Relaxed structures from a DFT study of the reaction AlH3(N(CH3)3)* → AlH3* + N(CH3)3* on Ir(111) precovered with 11.6 Al per nm²

They can include metastable forms and reference structures, such as a clean host or a free molecule. Learned potentials proposed many of the starting structures, and made any amorphous part.

A slab (Al12Ir96), relaxed in rev-vdW-DF2 with the first 64 atoms held:
108
Lattice="10.9144 0 0 -5.4572 9.4522 0 0 0 32.5" pbc="T T F"
Ir 1.364 0.788 6
Ir 4.093 0.788 6
Ir 6.822 0.788 6
Ir 9.55 0.788 6
Ir 0 3.151 6
Ir 2.729 3.151 6
Ir 5.457 3.151 6
Ir 8.186 3.151 6
Ir -1.364 5.514 6
Ir 1.364 5.514 6
Ir 4.093 5.514 6
Ir 6.822 5.514 6
Ir -2.729 7.877 6
Ir 0 7.877 6
Ir 2.729 7.877 6
Ir 5.457 7.877 6
Ir 0 0 8.228
Ir 2.729 0 8.228
Ir 5.457 0 8.228
Ir 8.186 0 8.228
Ir -1.364 2.363 8.228
Ir 1.364 2.363 8.228
Ir 4.093 2.363 8.228
Ir 6.822 2.363 8.228
Ir -2.729 4.726 8.228
Ir 0 4.726 8.228
Ir 2.729 4.726 8.228
Ir 5.457 4.726 8.228
Ir -4.093 7.089 8.228
Ir -1.364 7.089 8.228
Ir 1.364 7.089 8.228
Ir 4.093 7.089 8.228
Ir 0 1.575 10.456
Ir 2.729 1.575 10.456
Ir 5.457 1.575 10.456
Ir 8.186 1.575 10.456
Ir -1.364 3.938 10.456
Ir 1.364 3.938 10.456
Ir 4.093 3.938 10.456
Ir 6.822 3.938 10.456
Ir -2.729 6.301 10.456
Ir 0 6.301 10.456
Ir 2.729 6.301 10.456
Ir 5.457 6.301 10.456
Ir -4.093 8.665 10.456
Ir -1.364 8.665 10.456
Ir 1.364 8.665 10.456
Ir 4.093 8.665 10.456
Ir 1.364 0.788 12.684
Ir 4.093 0.788 12.684
Ir 6.822 0.788 12.684
Ir 9.55 0.788 12.684
Ir 0 3.151 12.684
Ir 2.729 3.151 12.684
Ir 5.457 3.151 12.684
Ir 8.186 3.151 12.684
Ir -1.364 5.514 12.684
Ir 1.364 5.514 12.684
Ir 4.093 5.514 12.684
Ir 6.822 5.514 12.684
Ir -2.729 7.877 12.684
Ir 0 7.877 12.684
Ir 2.729 7.877 12.684
Ir 5.457 7.877 12.684
Ir 5.451 0.003 14.893
Ir -1.357 2.359 14.893
Ir 1.366 2.362 14.883
Ir 4.097 2.361 14.901
Ir 6.815 2.367 14.892
Ir 0.007 4.722 14.893
Ir 2.731 4.725 14.882
Ir 5.461 4.724 14.901
Ir 8.179 4.73 14.893
Ir -4.089 7.087 14.902
Ir -1.371 7.093 14.893
Ir 1.371 7.085 14.893
Ir 4.095 7.088 14.883
Ir -2.725 9.45 14.901
Ir 2.735 9.448 14.893
Ir -5.455 9.451 14.882
Ir 2.712 1.585 17.137
Ir 8.206 1.563 17.104
Ir -1.343 3.926 17.105
Ir 4.077 3.948 17.135
Ir 0.021 6.289 17.104
Ir 5.44 6.311 17.138
Ir -4.109 8.674 17.137
Ir 1.386 8.652 17.105
Ir 0.01 1.569 17.168
Ir 5.474 1.566 17.19
Ir 1.374 3.933 17.168
Ir 6.838 3.928 17.191
Ir -2.712 6.292 17.192
Ir 2.738 6.295 17.169
Ir -1.348 8.655 17.192
Ir 4.103 8.659 17.168
Al 2.605 0.07 19.184
Al 9.515 0.806 19.188
Al 6.974 2.275 19.195
Al 3.967 2.436 19.182
Al -0.026 3.164 19.188
Al -2.577 4.638 19.195
Al 5.332 4.796 19.184
Al 1.328 5.533 19.19
Al -1.211 7.001 19.195
Al 6.699 7.16 19.184
Al 2.704 7.89 19.188
Al 0.154 9.367 19.195
